Relaxed structures from a DFT study of these cases:
- an O vacancy with added N near the interface of amorphous SiO2 on amorphous InGaZnO4
- an O vacancy near the interface of amorphous SiO2 on amorphous InGaZnO4

They can include metastable forms and reference structures, such as a clean host or a free molecule. Learned potentials proposed many of the starting structures, and made any amorphous part.

A periodic cell (Ga20In20NO149Si35Zn20, charge -1), relaxed in r2SCAN:
245
Lattice="11 0 0 0 11 0 0 0 26.3236" pbc="T T T"
Si 9.327 10.011 0.026
O 4.773 10.351 0.009
O 9.828 0.496 0.118
O 6.881 4.548 0.052
O 7.633 9.969 0.146
O 6.775 1.884 0.363
Zn 8.888 2.063 0.351
O 1.571 7.538 0.508
O 4.652 3.692 0.573
Zn 0.464 5.87 0.558
Ga 6.299 0.156 0.721
N 1.747 2.58 0.914
O 2.17 10.326 0.863
In 5.423 5.82 0.957
O 9.566 6.085 0.965
O 6.698 7.468 1.133
O 10.01 9.086 1.185
O 9.469 3.056 1.907
Zn 3.085 3.84 1.917
Ga 0.982 8.75 1.939
In 8.69 7.596 1.96
Ga 0.277 3.263 2.142
In 2.072 0.945 2.22
O 1.183 4.902 2.151
O 6.099 10.803 2.486
O 4.381 5.407 2.7
Zn 4.678 9.396 2.801
O 2.74 8.481 2.885
O 10.956 7.511 3.094
O 0.791 10.303 3.148
Zn 8.177 2.589 3.224
O 6.28 2.901 3.178
O 3.596 10.95 3.416
O 3.424 2.603 3.455
O 0.786 2.134 3.557
O 8.178 8.598 3.702
Ga 5.653 4.522 3.813
Zn 3.64 6.97 3.767
Zn 7.51 10.379 3.845
O 7.085 5.684 3.911
Zn 0.679 5.792 3.882
In 5.165 1.306 4.023
O 8.649 0.943 4.162
Ga 2.277 9.875 4.216
O 5.146 8.207 4.297
O 10.321 4.556 4.574
In 10.713 0.687 4.672
In 9.985 8.196 4.822
O 2.362 6.121 4.927
Zn 6.86 7.433 4.903
Ga 2.563 2.224 5.075
O 6.26 10.942 5.268
O 1.818 0.541 5.431
In 8.454 4.981 5.403
O 4.814 4.633 5.458
O 7.286 3.245 5.714
O 2.679 8.997 5.744
O 10.575 9.896 5.746
O 4.272 1.902 5.913
O 8.596 7.018 5.91
Zn 5.082 9.353 5.97
Zn 10.892 3.686 6.233
Ga 3.164 4.979 6.249
O 0.183 7.064 6.171
In 7.946 1.312 6.344
O 10.125 1.887 6.334
O 1.909 3.531 6.278
Ga 1.908 7.512 6.513
Ga 5.67 3.571 6.783
O 6.231 7.981 6.953
In 2.043 10.496 7.286
O 9.445 4.819 7.378
O 3.007 6.363 7.447
O 8.186 10.556 7.458
Ga 4.529 1.009 7.629
O 6.155 1.852 7.649
Ga 10 6.666 7.561
Zn 10.055 9.89 7.622
O 4.297 10.18 7.563
O 6.578 4.968 7.764
O 4.031 3.912 7.903
Ga 7.544 8.878 7.868
O 1.619 8.636 8.212
O 2.788 1.265 8.261
Zn 10.391 1.702 8.343
O 9.236 8.192 8.331
Ga 2.415 3.047 8.419
Zn 5.699 6.651 8.395
O 0.347 0.027 8.464
O 8.516 2.244 8.489
Ga 7.998 4.061 8.614
O 0.593 3.272 8.762
O 0.357 6.207 8.84
Ga 6.856 1.469 9.428
In 2.311 6.963 9.406
O 4.373 7.644 9.495
O 6.854 9.106 9.581
O 5.073 0.714 9.729
Ga 10.791 4.686 9.663
In 4.778 9.629 9.723
Zn 4.865 4.117 9.818
O 6.646 3.306 9.952
O 8.962 4.881 9.999
Zn 0.954 9.637 9.963
O 3.154 3.06 10.24
O 6.309 6.141 10.473
O 3.506 5.575 10.592
O 2.862 10.123 10.737
O 10.342 10.308 10.837
O 7.717 0.697 10.889
In 3.175 1.137 10.928
In 8.4 9.591 10.857
O 1.417 8.007 11.108
O 0.567 4.97 11.331
Ga 7.946 5.858 11.251
Ga 4.792 6.741 11.337
O 9.801 2.523 11.417
Zn 2.396 4.271 11.531
O 8.998 7.312 11.662
Ga 10.595 0.89 11.779
In 7.769 2.711 11.789
O 1.294 1.586 11.943
O 4.763 8.499 12.059
In 0.16 6.899 12.339
O 5.749 2.515 12.376
Zn 10.625 3.821 12.612
O 7.621 4.667 12.624
In 2.702 8.944 12.716
O 7.572 9.456 12.776
O 3.627 1.109 13.031
O 4.578 5.719 13.097
O 9.941 0.058 13.369
O 2.194 6.866 13.409
Zn 7.919 0.235 13.532
Si 5.124 1.532 13.537
O 2.463 4.162 13.468
Zn 8.529 7.915 13.545
Ga 5.768 9.199 13.525
O 10.243 5.49 13.631
O 5.945 0.126 13.659
O 10.426 8.393 13.684
O 1.381 10.178 13.771
In 5.962 4.212 13.904
Si 3.12 5.62 13.903
In 1.914 1.993 13.965
O 8.229 2.099 13.981
Si 10.837 9.896 14.122
O 10.876 2.672 14.152
O 6.678 7.782 14.425
O 4.087 9.209 14.517
O 5.094 2.52 14.793
Si 9.468 2.531 14.958
Si 9.767 5.437 15.172
O 8.672 6.635 15.418
O 9.095 4.013 15.523
O 6.356 5.309 15.54
O 3.423 5.643 15.497
Si 7.021 6.732 15.631
O 10.338 10.024 15.676
O 2.104 1.982 15.953
O 0.06 5.664 16.106
Si 4.058 9.678 16.081
O 9.692 1.532 16.209
O 5.363 10.607 16.284
O 2.734 10.482 16.52
O 7.879 10.733 16.532
Si 9.481 10.99 16.642
Si 3.602 5.114 17.019
Si 2.466 0.978 17.129
O 4.396 3.731 17.073
O 6.676 7.393 17.067
O 4.242 8.448 17.103
Si 6.492 0.177 17.264
O 6.313 1.78 17.417
O 2.104 4.95 17.643
Si 0.579 5.481 17.61
Si 4.952 2.512 17.942
Si 5.278 7.488 17.884
O 3.781 1.399 17.999
O 4.468 6.101 17.978
O 1.273 0.92 18.223
O 9.946 10.718 18.16
O 0.519 6.956 18.288
O 10.591 4.491 18.432
O 6.398 10.533 18.752
Si 10.918 0.676 19.032
O 10.058 2.028 19.261
O 5.73 8.06 19.345
O 5.315 3.063 19.431
O 2.546 8.082 19.596
Si 10.319 3.544 19.711
Si 1.105 7.349 19.725
Si 5.829 9.588 19.922
O 4.298 9.914 20.363
O 0.253 0.007 20.457
O 3.08 3.987 20.464
O 0.111 8.371 20.49
O 9.061 4.088 20.597
O 1.3 6.01 20.6
O 0.619 3.496 20.66
Si 4.661 3.809 20.686
O 5.232 5.315 20.894
Si 3.274 8.78 20.873
Si 1.728 4.548 21.118
Si 0.559 9.694 21.328
O 6.693 9.787 21.267
O 2.126 9.542 21.718
O 3.948 7.588 21.752
O 4.918 2.954 22.034
Si 4.936 6.356 22.097
Si 8.764 3.958 22.184
O 7.512 2.981 22.449
O 6.374 6.971 22.436
O 1.867 4.668 22.721
O 10.77 9.778 22.714
O 8.818 8.004 22.752
Si 6.72 10.344 22.808
O 6.05 0.812 22.936
O 10.13 3.478 22.898
O 8.438 5.395 22.887
Si 6.093 2.415 22.996
O 8.3 10.564 23.146
Si 7.78 6.85 23.171
O 4.31 5.499 23.352
Si 9.38 9.394 23.393
O 6.044 9.328 23.839
Si 2.847 5.041 23.944
O 5.804 2.937 24.506
Si 10.514 3.488 24.474
O 0.649 2.372 24.726
O 2.329 6.391 24.703
O 7.549 6.878 24.786
O 2.842 3.734 24.914
O 2.862 9.116 25.046
O 9.63 9.2 24.97
O 10.858 4.952 25.133
O 9.045 3.223 25.168
O 2.897 0.991 25.283
Si 2.054 2.411 25.561
In 6.2 8.441 25.645
In 8.688 5.29 25.657
Si 2.762 7.608 25.693
Si 3.158 10.488 25.915
Si 5.967 3.207 26.095
O 4.314 7.276 26.17

A periodic cell (Ga20In20NO149Si35Zn20, charge +1), relaxed in r2SCAN:
245
Lattice="11 0 0 0 11 0 0 0 26.3236" pbc="T T T"
O 6.516 4.43 0.13
Si 9.406 10.06 0.114
O 7.725 9.948 0.182
N 1.729 2.701 0.323
O 4.464 2.718 0.266
O 6.912 1.782 0.436
O 9.906 0.506 0.51
O 1.545 7.532 0.553
Zn 8.943 2.064 0.717
Zn 0.377 5.884 0.684
Ga 6.364 0.079 0.774
O 2.308 10.555 0.813
In 5.424 5.972 1.025
O 9.421 5.997 1.128
O 6.715 7.543 1.128
O 10.042 8.993 1.184
In 1.684 1.191 1.971
In 8.642 7.626 2.003
Ga 0.861 8.729 1.981
O 8.896 3.267 2.216
O 0.807 4.883 2.343
O 5.988 10.77 2.513
O 4.313 5.422 2.641
Zn 4.47 9.469 2.717
Ga 10.496 3.695 2.942
Zn 2.589 4.412 2.899
O 2.609 8.526 2.89
O 5.902 2.878 3.116
O 0.663 10.356 3.076
O 10.82 7.561 3.176
O 3.425 0.047 3.334
O 0.316 2.095 3.306
Zn 7.75 2.498 3.519
O 2.981 2.638 3.459
Ga 5.535 4.535 3.805
O 8.06 8.586 3.755
Zn 3.541 7.099 3.862
Zn 7.291 10.317 3.926
In 4.956 1.258 4.004
O 6.96 5.688 3.959
Zn 0.508 6.007 4.149
Ga 2.143 10.013 4.16
O 8.474 0.836 4.253
O 5.037 8.26 4.269
In 10.561 0.666 4.642
O 10.181 4.533 4.611
O 2.397 5.741 4.581
Zn 6.738 7.439 4.926
In 9.839 8.297 4.881
Ga 2.481 2.236 5.194
O 6.055 10.939 5.309
O 1.663 0.606 5.405
O 7.182 3.148 5.541
O 4.722 4.628 5.452
In 8.247 4.966 5.508
O 2.537 9.055 5.674
O 10.584 9.907 5.821
O 4.191 1.944 5.919
O 8.569 6.987 5.93
O 0.183 6.998 6.045
Zn 4.95 9.35 5.983
Ga 3.07 5.008 6.234
O 10.036 1.862 6.336
O 1.79 3.572 6.319
In 7.86 1.274 6.385
Zn 10.785 3.652 6.394
Ga 1.744 7.723 6.647
Ga 5.536 3.526 6.746
O 6.172 7.963 6.929
O 9.398 4.792 7.342
O 2.897 6.472 7.294
In 1.913 10.575 7.275
O 8.107 10.504 7.434
Ga 9.941 6.643 7.493
O 6.064 1.864 7.622
O 6.587 4.929 7.604
O 4.147 10.158 7.57
Ga 4.456 0.97 7.67
Zn 9.973 9.913 7.699
O 3.936 3.998 7.894
Ga 7.479 8.837 7.896
O 2.7 1.32 8.188
O 1.503 8.696 8.234
O 9.2 8.163 8.282
Zn 10.289 1.704 8.403
Ga 2.335 3.088 8.43
Zn 5.666 6.609 8.373
O 0.267 0.057 8.516
O 8.418 2.241 8.455
Ga 7.896 4.044 8.643
O 0.496 3.289 8.747
O 0.336 6.189 8.736
Ga 6.744 1.491 9.423
In 2.253 6.962 9.398
O 4.303 7.617 9.428
Ga 10.721 4.724 9.646
O 6.8 9.089 9.603
O 4.972 0.71 9.672
In 4.711 9.6 9.754
O 6.557 3.327 9.922
Zn 4.775 4.111 9.861
O 8.894 4.933 9.937
Zn 0.87 9.675 10.041
O 3.074 3.053 10.226
O 6.245 6.117 10.409
O 3.427 5.57 10.57
O 2.797 10.127 10.724
O 7.612 0.704 10.83
In 8.301 9.652 10.935
O 10.252 10.348 10.875
In 3.079 1.14 10.957
O 1.352 8.004 11.076
Ga 7.881 5.855 11.24
O 0.485 5.001 11.306
Ga 4.74 6.723 11.315
O 9.718 2.526 11.407
Zn 2.298 4.267 11.52
O 8.924 7.308 11.671
In 7.697 2.628 11.845
Ga 10.527 0.914 11.852
O 1.224 1.628 11.952
O 4.739 8.51 11.983
O 5.656 2.504 12.319
In 0.11 6.922 12.358
Zn 10.52 3.857 12.596
O 7.57 4.631 12.58
In 2.672 8.94 12.712
O 7.565 9.492 12.871
O 3.551 1.1 13.028
O 4.538 5.716 13.043
O 9.886 0.07 13.432
O 2.417 4.173 13.442
O 2.166 6.874 13.369
Si 5.057 1.524 13.502
Ga 5.735 9.189 13.494
O 5.888 0.131 13.624
Zn 8.496 7.896 13.563
O 10.235 5.51 13.661
O 10.392 8.409 13.698
O 1.348 10.192 13.706
Zn 7.866 0.183 13.882
In 5.911 4.205 13.885
Si 3.087 5.626 13.871
In 1.865 2.036 13.99
O 8.175 2.101 14.019
O 10.816 2.7 14.117
Si 10.826 9.907 14.134
O 6.588 7.7 14.328
O 4.054 9.202 14.457
O 5.038 2.517 14.75
Si 9.434 2.567 14.966
Si 9.734 5.462 15.201
O 8.622 6.661 15.38
O 9.044 4.041 15.521
O 6.343 5.269 15.519
O 3.411 5.64 15.452
Si 6.962 6.712 15.575
O 10.427 10.059 15.713
O 2.044 2.017 15.975
Si 4.038 9.67 16.03
O 9.72 1.582 16.212
O 10.982 5.668 16.186
O 5.402 10.517 16.228
O 7.918 10.775 16.319
O 2.753 10.534 16.441
Si 9.521 0.034 16.622
O 4.422 3.725 17
Si 3.586 5.081 16.97
O 6.603 7.41 16.979
O 4.159 8.423 17.031
Si 2.46 0.994 17.122
Si 6.538 0.154 17.154
O 6.315 1.747 17.296
O 2.093 4.844 17.572
Si 0.603 5.468 17.654
Si 5.214 7.486 17.817
Si 4.987 2.51 17.87
O 4.418 6.093 17.931
O 3.792 1.42 17.968
O 1.278 0.847 18.222
O 9.865 10.792 18.168
O 0.693 6.968 18.268
O 10.642 4.537 18.583
O 6.584 10.504 18.635
Si 10.928 0.645 19.061
O 5.723 8.08 19.243
O 5.447 3.095 19.318
O 10.167 2.04 19.378
O 2.735 8.172 19.545
Si 1.366 7.316 19.682
Si 10.48 3.542 19.85
Si 5.954 9.594 19.808
O 4.46 10.053 20.263
O 1.745 5.916 20.378
O 0.245 10.862 20.43
Si 4.909 3.831 20.634
O 0.352 8.209 20.573
O 0.831 3.471 20.714
O 3.309 3.736 20.671
O 5.252 5.418 20.722
Si 3.461 8.905 20.804
O 9.357 4.072 20.913
Si 1.977 4.506 21.105
O 6.848 9.664 21.145
Si 0.705 9.609 21.326
O 4.243 7.771 21.679
O 2.294 9.623 21.661
O 5.499 3.106 21.945
Si 5.138 6.455 21.957
O 6.668 6.833 22.303
Si 9.116 3.816 22.491
O 7.987 2.688 22.675
O 1.975 4.865 22.678
O 10.949 9.65 22.734
Si 6.871 10.235 22.675
O 6.213 0.717 22.753
Si 6.447 2.292 22.938
O 9.038 7.842 23.003
O 8.448 10.429 23.025
O 8.59 5.211 23.214
O 4.471 5.68 23.242
O 10.454 3.371 23.307
Si 7.927 6.713 23.271
Si 9.552 9.333 23.428
O 6.176 9.246 23.73
Si 3.041 5.172 23.829
O 6.06 2.741 24.457
O 3.23 3.759 24.611
O 2.456 6.378 24.752
Si 10.68 3.531 24.916
O 7.467 6.779 24.852
O 9.806 9.417 25.015
O 3.257 0.958 25.068
O 2.874 9.119 25.089
O 10.896 5.068 25.341
O 0.772 2.425 25.485
O 9.161 3.242 25.529
Si 3.119 2.506 25.64
In 6.223 8.474 25.585
Si 2.756 7.621 25.747
In 8.521 5.208 25.821
Si 3.292 10.514 25.863
Si 5.987 2.926 26.044
O 4.309 7.348 26.266
O 4.903 10.241 26.294

A periodic cell (Ga20In20NO149Si35Zn20, charge +2, net moment 1 μB), relaxed in r2SCAN:
245
Lattice="11 0 0 0 11 0 0 0 26.3236" pbc="T T T"
N 1.687 2.49 0.076
O 6.462 4.44 0.147
Si 9.415 10.042 0.089
O 4.442 2.684 0.233
O 7.737 9.933 0.182
O 9.908 0.516 0.373
O 6.918 1.793 0.455
O 1.517 7.577 0.558
Zn 8.962 2.061 0.7
Zn 0.358 5.919 0.662
Ga 6.393 0.074 0.773
O 2.511 10.824 0.783
In 5.376 6.006 1.048
O 9.422 6.019 1.088
O 6.736 7.511 1.079
O 10.031 9.025 1.223
In 8.631 7.628 2.001
Ga 0.818 8.675 2.042
In 1.802 1.163 2.15
O 8.878 3.272 2.186
O 0.828 4.809 2.253
O 5.975 10.733 2.498
O 4.302 5.403 2.659
Zn 4.472 9.446 2.759
Ga 10.487 3.683 2.911
O 2.605 8.511 2.897
Zn 2.58 4.427 2.976
O 5.879 2.848 3.105
O 0.702 10.338 3.062
O 0.261 2.049 3.232
O 10.797 7.511 3.192
O 3.435 0.021 3.408
Zn 7.745 2.49 3.5
O 2.93 2.612 3.469
Ga 5.539 4.508 3.81
O 8.046 8.559 3.756
Zn 3.53 7.09 3.904
Zn 7.301 10.297 3.921
In 4.997 1.224 4.044
O 6.959 5.663 3.953
O 8.468 0.827 4.231
Zn 0.486 5.974 4.194
Ga 2.137 9.97 4.204
O 5.035 8.233 4.288
In 10.55 0.658 4.646
O 10.187 4.5 4.586
O 2.379 5.721 4.589
In 9.808 8.268 4.904
Zn 6.732 7.404 4.951
Ga 2.501 2.206 5.246
O 6.073 10.897 5.316
O 1.65 0.586 5.409
O 4.708 4.601 5.448
O 7.17 3.121 5.52
In 8.245 4.931 5.509
O 2.542 9.014 5.697
O 10.599 9.881 5.791
O 4.211 1.925 5.923
O 8.55 6.95 5.928
Zn 4.96 9.323 6.018
O 0.169 6.975 6.051
O 10.028 1.848 6.329
O 1.785 3.562 6.308
Ga 3.071 4.988 6.264
In 7.863 1.263 6.394
Zn 10.791 3.629 6.417
Ga 1.722 7.699 6.677
Ga 5.532 3.511 6.758
O 6.178 7.946 6.947
O 9.402 4.767 7.329
O 2.894 6.46 7.302
In 1.928 10.554 7.298
O 8.131 10.473 7.396
Ga 9.939 6.61 7.513
O 6.069 1.849 7.628
O 6.593 4.909 7.594
O 4.145 10.146 7.584
Ga 4.465 0.952 7.715
Zn 9.992 9.888 7.687
O 3.928 3.986 7.896
Ga 7.486 8.83 7.911
O 2.7 1.321 8.162
O 1.487 8.681 8.249
O 9.207 8.144 8.267
Zn 10.285 1.684 8.424
Zn 5.675 6.599 8.398
O 0.269 0.044 8.507
O 8.42 2.227 8.455
Ga 2.337 3.077 8.466
O 0.494 3.275 8.746
Ga 7.895 4.03 8.653
O 0.346 6.162 8.735
Ga 6.745 1.487 9.442
In 2.256 6.951 9.42
O 4.301 7.612 9.437
O 6.814 9.101 9.613
O 4.972 0.702 9.683
Ga 10.726 4.707 9.665
In 4.721 9.586 9.799
O 6.56 3.322 9.926
Zn 4.78 4.102 9.896
O 8.897 4.945 9.923
Zn 0.869 9.672 10.065
O 3.081 3.037 10.241
O 6.248 6.113 10.409
O 3.436 5.554 10.58
O 2.797 10.126 10.737
O 7.613 0.701 10.844
O 10.255 10.367 10.874
In 3.08 1.133 11.004
In 8.31 9.653 10.966
O 1.355 7.999 11.083
Ga 7.887 5.856 11.244
O 0.493 4.998 11.314
Ga 4.745 6.715 11.331
O 9.716 2.533 11.405
Zn 2.302 4.258 11.54
O 8.923 7.315 11.673
Ga 10.53 0.925 11.869
In 7.697 2.616 11.874
O 1.226 1.645 11.969
O 4.749 8.512 11.982
O 5.646 2.507 12.322
In 0.114 6.923 12.372
Zn 10.514 3.86 12.605
O 7.571 4.629 12.578
In 2.676 8.936 12.733
O 7.574 9.495 12.897
O 4.545 5.718 13.05
O 3.549 1.105 13.063
O 9.884 0.073 13.438
O 2.171 6.874 13.376
Si 5.062 1.529 13.517
O 2.425 4.174 13.458
Ga 5.743 9.191 13.504
O 5.894 0.136 13.622
Zn 8.499 7.891 13.576
O 10.224 5.514 13.658
O 10.395 8.413 13.701
O 1.347 10.197 13.703
Zn 7.866 0.18 13.933
In 5.922 4.212 13.902
Si 3.095 5.628 13.884
In 1.862 2.049 14.017
O 8.176 2.107 14.034
O 10.814 2.705 14.122
Si 10.828 9.912 14.139
O 6.582 7.694 14.332
O 4.06 9.201 14.458
O 5.057 2.523 14.764
Si 9.436 2.577 14.98
Si 9.737 5.472 15.204
O 8.625 6.671 15.384
O 9.051 4.051 15.534
O 6.352 5.271 15.538
O 3.425 5.646 15.461
Si 6.965 6.717 15.586
O 10.432 10.065 15.718
O 2.03 2.024 16
Si 4.043 9.676 16.03
O 9.728 1.591 16.222
O 10.996 5.687 16.171
O 5.405 10.53 16.219
O 7.921 10.791 16.301
O 2.754 10.538 16.431
Si 9.525 0.041 16.625
O 4.419 3.729 17.02
Si 3.592 5.091 16.982
O 6.611 7.421 16.988
O 4.17 8.434 17.035
Si 6.542 0.165 17.147
Si 2.458 0.988 17.132
O 6.317 1.755 17.305
O 2.095 4.864 17.577
Si 0.607 5.493 17.644
Si 5.221 7.496 17.823
Si 4.983 2.507 17.88
O 4.423 6.104 17.941
O 3.794 1.411 17.971
O 1.286 0.819 18.238
O 9.857 10.799 18.174
O 0.693 6.994 18.259
O 10.635 4.565 18.566
O 6.599 10.502 18.62
Si 10.925 0.648 19.065
O 5.426 3.077 19.341
O 5.726 8.089 19.253
O 10.186 2.058 19.36
O 2.73 8.228 19.521
Si 1.374 7.351 19.665
Si 10.463 3.567 19.824
Si 5.97 9.607 19.802
O 4.482 10.08 20.267
O 1.784 5.956 20.359
O 0.218 10.881 20.45
Si 4.876 3.821 20.645
O 0.359 8.225 20.575
O 0.788 3.539 20.732
O 3.275 3.73 20.692
O 5.218 5.409 20.72
Si 3.46 8.944 20.786
O 9.303 4.07 20.866
Si 1.962 4.548 21.097
O 6.879 9.688 21.131
Si 0.704 9.627 21.329
O 4.227 7.79 21.654
O 2.296 9.659 21.653
Si 5.128 6.481 21.923
O 5.451 3.102 21.971
O 6.666 6.845 22.244
Si 9.07 3.825 22.439
O 7.956 2.691 22.663
O 1.961 4.926 22.673
O 10.956 9.65 22.747
Si 6.881 10.231 22.667
O 6.209 0.708 22.772
Si 6.423 2.286 22.936
O 9.038 7.833 22.966
O 8.449 10.42 23.065
O 8.565 5.212 23.179
O 4.473 5.735 23.24
Si 7.914 6.717 23.22
O 10.413 3.384 23.267
Si 9.557 9.31 23.426
O 6.17 9.216 23.687
Si 3.031 5.263 23.806
O 6.044 2.737 24.467
O 3.215 3.842 24.614
O 2.459 6.453 24.753
O 7.438 6.779 24.801
O 3.333 0.978 24.871
Si 10.613 3.604 24.854
O 9.803 9.324 25.023
O 2.852 9.188 25.126
O 10.967 5.084 25.306
O 0.731 2.475 25.427
Si 3.225 2.49 25.473
O 9.138 3.305 25.528
In 6.243 8.481 25.552
In 8.427 5.243 25.837
Si 2.743 7.684 25.767
Si 3.388 10.59 25.789
Si 5.991 2.923 26.055
O 4.987 10.297 26.169
O 4.286 7.414 26.308

A periodic cell (Ga20In20NO149Si35Zn20, charge +2, net moment 1 μB), relaxed in r2SCAN:
245
Lattice="11 0 0 0 11 0 0 0 26.3236" pbc="T T T"
O 4.328 7.566 0.109
Si 9.373 10.031 0.05
O 9.791 0.536 0.226
N 1.707 2.477 0.185
O 4.401 2.67 0.211
O 6.355 4.451 0.163
O 7.701 9.877 0.221
O 6.914 1.822 0.436
Zn 8.987 2.147 0.606
O 1.551 7.64 0.572
Ga 6.391 0.097 0.744
Zn 0.435 5.946 0.653
O 6.925 7.274 0.917
O 2.684 10.8 0.863
In 5.325 6.048 1.107
O 9.523 6.057 1.063
O 10.05 9.089 1.214
In 8.716 7.642 2.013
Ga 0.823 8.722 2.045
In 1.872 1.197 2.159
O 8.881 3.295 2.154
O 0.832 4.85 2.283
O 5.92 10.737 2.456
O 4.272 5.426 2.7
Zn 4.378 9.501 2.711
Ga 10.486 3.703 2.892
O 2.576 8.539 2.932
Zn 2.562 4.446 3.02
O 0.708 10.389 3.047
O 5.867 2.861 3.088
O 0.281 2.079 3.213
O 10.78 7.563 3.198
Zn 7.739 2.5 3.448
O 3.416 0.055 3.483
O 2.951 2.643 3.506
O 8.023 8.57 3.724
Ga 5.521 4.507 3.824
O 6.934 5.67 3.942
Zn 7.273 10.312 3.864
Zn 3.508 7.134 3.958
In 4.998 1.252 4.06
O 8.451 0.839 4.182
Zn 0.464 6.002 4.185
Ga 2.097 10.002 4.24
O 5.024 8.275 4.266
In 10.532 0.69 4.61
O 10.166 4.519 4.57
O 2.356 5.758 4.619
Zn 6.707 7.415 4.932
In 9.767 8.289 4.92
Ga 2.493 2.21 5.267
O 6.091 10.92 5.301
O 1.617 0.605 5.436
O 7.14 3.129 5.505
O 4.687 4.607 5.458
In 8.224 4.936 5.498
O 2.51 9.019 5.711
O 10.566 9.914 5.764
O 4.202 1.93 5.944
O 8.512 6.958 5.911
Zn 4.965 9.35 6.003
O 0.137 6.993 6.051
O 9.997 1.867 6.3
O 1.767 3.571 6.315
Ga 3.052 4.997 6.278
In 7.84 1.265 6.364
Zn 10.773 3.643 6.394
Ga 1.693 7.702 6.688
Ga 5.515 3.515 6.765
O 6.16 7.959 6.938
O 9.386 4.776 7.315
O 2.869 6.468 7.314
In 1.925 10.559 7.315
O 8.108 10.489 7.396
Ga 9.923 6.612 7.518
O 6.063 1.854 7.627
O 6.579 4.914 7.592
O 4.14 10.155 7.572
Ga 4.459 0.959 7.731
Zn 9.974 9.913 7.669
O 3.912 3.994 7.903
Ga 7.471 8.838 7.902
O 2.693 1.325 8.183
O 9.197 8.158 8.243
O 1.468 8.688 8.26
Zn 10.273 1.697 8.399
O 8.412 2.235 8.443
Zn 5.663 6.603 8.39
O 0.252 0.058 8.494
Ga 2.325 3.083 8.475
Ga 7.882 4.034 8.648
O 0.33 6.167 8.737
O 0.483 3.279 8.75
Ga 6.752 1.485 9.431
In 2.245 6.953 9.425
O 4.293 7.61 9.429
O 6.809 9.091 9.61
O 4.973 0.697 9.681
Ga 10.714 4.709 9.668
In 4.718 9.582 9.799
O 6.555 3.319 9.922
Zn 4.776 4.101 9.906
O 8.885 4.953 9.912
Zn 0.853 9.666 10.061
O 3.077 3.039 10.247
O 6.235 6.104 10.407
O 3.42 5.555 10.581
O 2.788 10.123 10.724
O 7.612 0.698 10.835
O 10.246 10.368 10.864
In 3.064 1.13 10.995
In 8.304 9.65 10.963
O 1.343 7.998 11.085
Ga 7.876 5.85 11.242
O 0.478 4.997 11.318
Ga 4.736 6.709 11.328
O 9.704 2.54 11.401
Zn 2.287 4.255 11.541
O 8.917 7.304 11.674
Ga 10.516 0.928 11.857
In 7.686 2.609 11.871
O 1.212 1.646 11.96
O 4.743 8.509 11.967
O 5.633 2.507 12.313
In 0.108 6.918 12.377
Zn 10.495 3.864 12.611
O 7.569 4.622 12.578
In 2.667 8.932 12.723
O 7.57 9.486 12.893
O 4.538 5.709 13.042
O 3.534 1.1 13.053
O 9.872 0.072 13.424
O 2.166 6.868 13.366
Si 5.049 1.52 13.503
O 2.416 4.167 13.457
Ga 5.739 9.181 13.488
O 5.881 0.127 13.593
Zn 8.494 7.883 13.576
O 10.24 5.512 13.682
O 10.387 8.414 13.697
O 1.337 10.2 13.685
Zn 7.853 0.172 13.934
In 5.913 4.2 13.899
Si 3.087 5.622 13.875
In 1.845 2.037 14.011
O 8.16 2.099 14.03
O 10.797 2.698 14.118
Si 10.819 9.915 14.126
O 6.572 7.683 14.32
O 4.056 9.177 14.437
O 5.049 2.506 14.755
Si 9.419 2.571 14.977
Si 9.726 5.465 15.22
O 8.614 6.667 15.378
O 9.028 4.045 15.526
O 6.341 5.262 15.531
O 3.417 5.647 15.451
Si 6.953 6.709 15.577
O 10.428 10.072 15.705
O 1.976 1.989 15.998
Si 4.039 9.657 16.007
O 9.71 1.592 16.225
O 10.955 5.67 16.225
O 5.395 10.521 16.187
O 7.908 10.791 16.27
O 2.741 10.511 16.384
Si 9.511 0.039 16.613
O 4.407 3.714 16.99
Si 3.582 5.077 16.965
O 6.602 7.411 16.979
O 4.167 8.428 17.025
Si 6.527 0.157 17.121
Si 2.433 0.943 17.11
O 6.295 1.744 17.296
O 2.088 4.825 17.552
Si 0.601 5.445 17.679
Si 5.212 7.483 17.814
O 3.77 1.384 17.935
Si 4.95 2.488 17.856
O 4.41 6.093 17.923
O 1.288 0.717 18.232
O 9.824 10.776 18.16
O 0.698 6.936 18.318
O 10.663 4.492 18.612
O 6.591 10.482 18.585
Si 10.934 0.551 19.068
O 5.72 8.077 19.242
O 5.348 3.053 19.326
O 10.264 1.978 19.419
O 2.746 8.219 19.525
Si 1.444 7.269 19.698
Si 5.975 9.597 19.78
Si 10.524 3.49 19.875
O 1.962 5.858 20.285
O 4.494 10.075 20.263
O 0.203 10.713 20.415
Si 4.915 3.798 20.669
O 5.161 5.403 20.656
O 0.444 8.068 20.695
O 0.856 3.512 20.774
Si 3.481 8.934 20.79
O 9.361 3.943 20.927
O 3.342 3.621 20.959
O 6.902 9.698 21.093
Si 2.027 4.517 21.159
Si 0.732 9.528 21.363
O 4.247 7.781 21.656
O 2.323 9.642 21.67
O 5.718 3.158 21.909
Si 5.133 6.452 21.884
O 6.689 6.785 22.15
Si 9.159 3.775 22.516
Si 6.91 10.229 22.633
O 1.933 5.058 22.689
O 6.25 0.711 22.767
O 8.095 2.612 22.84
O 10.985 9.601 22.782
O 9.038 7.81 22.893
Si 6.525 2.279 22.96
O 8.483 10.405 23.022
O 8.62 5.196 23.125
Si 7.933 6.671 23.137
O 4.495 5.69 23.203
O 10.517 3.404 23.367
Si 9.554 9.267 23.401
O 6.203 9.196 23.635
Si 3.041 5.295 23.812
O 6.022 2.745 24.454
O 3.153 3.838 24.58
O 7.397 6.767 24.692
O 2.628 6.503 24.808
O 3.242 1 24.869
Si 10.687 3.757 24.936
O 9.72 9.241 25.011
O 2.866 9.233 25.116
O 0.333 5.144 25.274
Si 3.165 2.512 25.47
In 6.285 8.475 25.506
O 9.185 3.579 25.587
Si 2.792 7.756 25.807
Si 3.428 10.621 25.779
O 0.511 2.573 25.916
Si 5.946 2.925 26.041
In 8.234 5.388 25.991
O 5.05 10.363 26.034
